Relaxed crystal structures

SrGa2O3Cl2 (P-3), relaxed in r2SCANh:
{"group": "P-3", "cell": {"a": 5.158, "c": 10.923}, "sites": [["Sr", "2d", "1/3", "2/3", 0.3194], ["Ga", "2d", "1/3", "2/3", -0.0095], ["Ga", "2c", 0, 0, 0.1338], ["O", "6g", 0.3443, -0.011, 0.0994], ["Cl", "2c", 0, 0, 0.3374], ["Cl", "2d", "1/3", "2/3", 0.5893]]}

SrGa2O3Cl2 (P-3), relaxed in r2SCANh:
{"group": "P-3", "cell": {"a": 5.016, "c": 48.472}, "sites": [["Sr", "2d", "2/3", "1/3", 0.2123], ["Sr", "2d", "1/3", "2/3", 0.2954], ["Sr", "2c", 0, 0, 0.3772], ["Sr", "2d", "2/3", "1/3", 0.4591], ["Ga", "2d", "1/3", "2/3", 0.0062], ["Ga", "2c", 0, 0, 0.0393], ["Ga", "2d", "2/3", "1/3", 0.0521], ["Ga", "2d", "1/3", "2/3", 0.0854], ["Ga", "2c", 0, 0, 0.0972], ["Ga", "2d", "2/3", "1/3", 0.1341], ["Ga", "2d", "1/3", "2/3", 0.1423], ["Ga", "2c", 0, 0, 0.1664], ["O", "6g", 0.3634, 0.3334, 0.0228], ["O", "6g", 0.3031, -0.0014, 0.0685], ["O", "6g", 0.0252, 0.6666, 0.1146], ["O", "6g", 0.9824, 0.3478, 0.1604], ["Cl", "2c", 0, 0, 0.2128], ["Cl", "2d", "1/3", "2/3", 0.2342], ["Cl", "2d", "2/3", "1/3", 0.2747], ["Cl", "2c", 0, 0, 0.3154], ["Cl", "2d", "1/3", "2/3", 0.3573], ["Cl", "2d", "2/3", "1/3", 0.3972], ["Cl", "2c", 0, 0, 0.4391], ["Cl", "2d", "1/3", "2/3", 0.4791]]}

Sr4Ga6O9Cl8 (R-3), relaxed in r2SCANh:
{"group": "R-3", "cell": {"a": 5.03, "c": 131.602}, "sites": [["Sr", "6c", 0, 0, 0.2722], ["Sr", "6c", 0, 0, 0.0916], ["Sr", "6c", 0, 0, 0.455], ["Sr", "6c", 0, 0, 0.1817], ["Ga", "6c", 0, 0, 0.3309], ["Ga", "6c", 0, 0, 0.0146], ["Ga", "6c", 0, 0, 0.3522], ["Ga", "6c", 0, 0, 0.3009], ["Ga", "6c", 0, 0, 0.0355], ["Ga", "6c", 0, 0, 0.3777], ["O", "18f", 0.6375, 0.6681, 0.0084], ["O", "18f", 0.692, 0, 0.0253], ["O", "18f", 0.9684, 0.3194, 0.0422], ["Cl", "6c", 0, 0, 0.3948], ["Cl", "6c", 0, 0, 0.0691], ["Cl", "6c", 0, 0, 0.2493], ["Cl", "6c", 0, 0, 0.4322], ["Cl", "6c", 0, 0, 0.1143], ["Cl", "6c", 0, 0, 0.2044], ["Cl", "6c", 0, 0, 0.4777], ["Cl", "6c", 0, 0, 0.159]]}

SrGa2O3S (R-3), relaxed in r2SCANh:
{"group": "R-3", "cell": {"a": 5.074, "c": 30.486}, "sites": [["Sr", "6c", 0, 0, 0.2275], ["Ga", "6c", 0, 0, 0.3373], ["Ga", "6c", 0, 0, 0.0526], ["O", "18f", 0.3577, 0.0117, 0.0362], ["S", "6c", 0, 0, 0.1262]]}

SrGa2O3S (P-31c), relaxed in r2SCANh:
{"group": "P-31c", "cell": {"a": 5.067, "c": 20.389}, "sites": [["Sr", "4f", "2/3", "1/3", 0.4099], ["Ga", "2a", 0, 0, 0.25], ["Ga", "2d", "2/3", "1/3", 0.25], ["Ga", "4f", "1/3", "2/3", 0.3288], ["O", "12i", 0.6834, 0.662, 0.3045], ["S", "4f", "1/3", "2/3", 0.4392]]}

SrGa2O3Se (P-31c), relaxed in r2SCANh:
{"group": "P-31c", "cell": {"a": 5.094, "c": 21.136}, "sites": [["Sr", "4f", "2/3", "1/3", 0.4032], ["Ga", "2a", 0, 0, 0.25], ["Ga", "2d", "2/3", "1/3", 0.25], ["Ga", "4f", "1/3", "2/3", 0.3261], ["O", "12i", 0.6823, 0.6617, 0.3023], ["Se", "4f", "1/3", "2/3", 0.4387]]}

Sr2Ga6O9S2 (R32), relaxed in r2SCANh:
{"group": "R32", "cell": {"a": 5.028, "c": 37.456}, "sites": [["Sr", "6c", 0, 0, 0.1191], ["Ga", "6c", 0, 0, 0.0341], ["Ga", "6c", 0, 0, 0.361], ["Ga", "6c", 0, 0, 0.2616], ["O", "9d", 0.3157, 0, 0], ["O", "18f", 0.0249, 0.6884, 0.0603], ["S", "6c", 0, 0, 0.2006]]}

Sr3Ga4O6S3 (P312), relaxed in r2SCANh:
{"group": "P312", "cell": {"a": 5.067, "c": 13.375}, "sites": [["Sr", "2i", "2/3", "1/3", 0.2496], ["Sr", "1d", "1/3", "2/3", 0.5], ["Ga", "1a", 0, 0, 0], ["Ga", "1e", "2/3", "1/3", 0], ["Ga", "2h", "1/3", "2/3", 0.1178], ["O", "6l", 0.684, 0.6621, 0.0831], ["S", "2h", "1/3", "2/3", 0.2856], ["S", "1f", "2/3", "1/3", 0.5]]}

SrGa4O7 (P63/m), relaxed in r2SCANh:
{"group": "P6_3/m", "cell": {"a": 5.042, "c": 13.406}, "sites": [["Sr", "2c", "1/3", "2/3", 0.25], ["Ga", "4f", "1/3", "2/3", -0.0074], ["Ga", "4e", 0, 0, 0.1151], ["O", "12i", 0.3495, -0.0103, 0.0832], ["O", "2a", 0, 0, 0.25]]}

Sr2Ga4Al2O11 (R-3c), relaxed in r2SCANh:
{"group": "R-3c", "cell": {"a": 5.057, "c": 66.194}, "sites": [["Sr", "12c", 0, 0, 0.2823], ["Al", "12c", 0, 0, 0.0764], ["Ga", "12c", 0, 0, 0.3348], ["Ga", "12c", 0, 0, 0.0231], ["O", "36f", 0.3596, 0.0101, 0.0168], ["O", "12c", 0, 0, 0.0504], ["O", "18e", 0.3359, 0, 0.25]]}

Sr7Ga20O34Cl6 (R-3), relaxed in r2SCAN:
{"group": "R-3", "cell": {"a": 5.083, "c": 125.566}, "sites": [["Sr", "6c", 0, 0, 0.3067], ["Sr", "6c", 0, 0, 0.4134], ["Sr", "6c", 0, 0, 0.1982], ["Sr", "3b", 0, 0, 0.5], ["Ga", "6c", 0, 0, 0.3342], ["Ga", "6c", 0, 0, 0.0122], ["Ga", "6c", 0, 0, 0.0411], ["Ga", "6c", 0, 0, 0.2792], ["Ga", "6c", 0, 0, 0.3858], ["Ga", "6c", 0, 0, 0.0655], ["Ga", "6c", 0, 0, 0.0944], ["Ga", "6c", 0, 0, 0.4409], ["Ga", "6c", 0, 0, 0.2274], ["Ga", "6c", 0, 0, 0.1184], ["O", "18f", 0.6509, 0.0106, 0.0089], ["O", "18f", 0.6509, 0.0106, 0.0444], ["O", "18f", 0.3491, -0.0106, 0.0622], ["O", "18f", 0.349, -0.0104, 0.0978], ["O", "18f", 0.6521, 0.0105, 0.1155], ["O", "6c", 0, 0, 0.0267], ["O", "6c", 0, 0, 0.08], ["Cl", "6c", 0, 0, 0.1362], ["Cl", "6c", 0, 0, 0.4765], ["Cl", "6c", 0, 0, 0.1743]]}

Sr9Ga20O34Cl10 (P-3), relaxed in r2SCANh:
{"group": "P-3", "cell": {"a": 5.064, "c": 49.69}, "sites": [["Sr", "2d", "1/3", "2/3", 0.0673], ["Sr", "2d", "2/3", "1/3", 0.2019], ["Sr", "2d", "1/3", "2/3", 0.3411], ["Sr", "2d", "2/3", "1/3", 0.4211], ["Sr", "1b", 0, 0, 0.5], ["Ga", "2d", "1/3", "2/3", -0.0021], ["Ga", "2c", 0, 0, 0.0309], ["Ga", "2c", 0, 0, 0.1036], ["Ga", "2d", "1/3", "2/3", 0.1366], ["Ga", "2d", "2/3", "1/3", 0.1325], ["Ga", "2c", 0, 0, 0.1654], ["Ga", "2c", 0, 0, 0.2381], ["Ga", "2d", "2/3", "1/3", 0.2713], ["Ga", "2d", "1/3", "2/3", 0.2674], ["Ga", "2c", 0, 0, 0.2988], ["O", "6g", 0.3488, -0.0105, 0.0224], ["O", "6g", 0.3488, -0.0105, 0.1122], ["O", "6g", 0.6511, 0.0105, 0.1569], ["O", "6g", 0.6513, 0.0102, 0.2469], ["O", "6g", 0.3477, -0.0103, 0.2915], ["O", "2c", 0, 0, 0.0673], ["O", "2c", 0, 0, 0.2018], ["Cl", "2c", 0, 0, 0.3438], ["Cl", "2d", "2/3", "1/3", 0.3618], ["Cl", "2d", "1/3", "2/3", 0.4015], ["Cl", "2c", 0, 0, 0.44], ["Cl", "2d", "2/3", "1/3", 0.4811]]}

Sr9Ga20O34Cl10 (P-3), relaxed in r2SCANh:
{"group": "P-3", "cell": {"a": 5.093, "c": 48.6}, "sites": [["Sr", "2c", 0, 0, 0.1135], ["Sr", "2d", "2/3", "1/3", 0.2507], ["Sr", "2d", "2/3", "1/3", 0.3404], ["Sr", "2d", "1/3", "2/3", 0.4199], ["Sr", "1b", 0, 0, 0.5], ["Ga", "2d", "1/3", "2/3", 0.006], ["Ga", "2c", 0, 0, 0.0415], ["Ga", "2d", "2/3", "1/3", 0.0505], ["Ga", "2d", "1/3", "2/3", 0.0756], ["Ga", "2d", "1/3", "2/3", 0.1501], ["Ga", "2c", 0, 0, 0.1839], ["Ga", "2d", "2/3", "1/3", 0.1796], ["Ga", "2d", "1/3", "2/3", 0.2129], ["Ga", "2d", "1/3", "2/3", 0.2874], ["Ga", "2c", 0, 0, 0.3046], ["O", "6g", 0.3598, 0.3343, 0.0229], ["O", "6g", 0.3157, 0.0133, 0.0681], ["O", "6g", 0.3229, 0.0144, 0.159], ["O", "6g", 0.3437, 0.3182, 0.2045], ["O", "6g", 0.3524, 0.3288, 0.2955], ["O", "2d", "1/3", "2/3", 0.113], ["O", "2d", "1/3", "2/3", 0.2501], ["Cl", "2c", 0, 0, 0.3506], ["Cl", "2d", "1/3", "2/3", 0.3579], ["Cl", "2d", "2/3", "1/3", 0.4014], ["Cl", "2c", 0, 0, 0.4389], ["Cl", "2d", "1/3", "2/3", 0.4809]]}
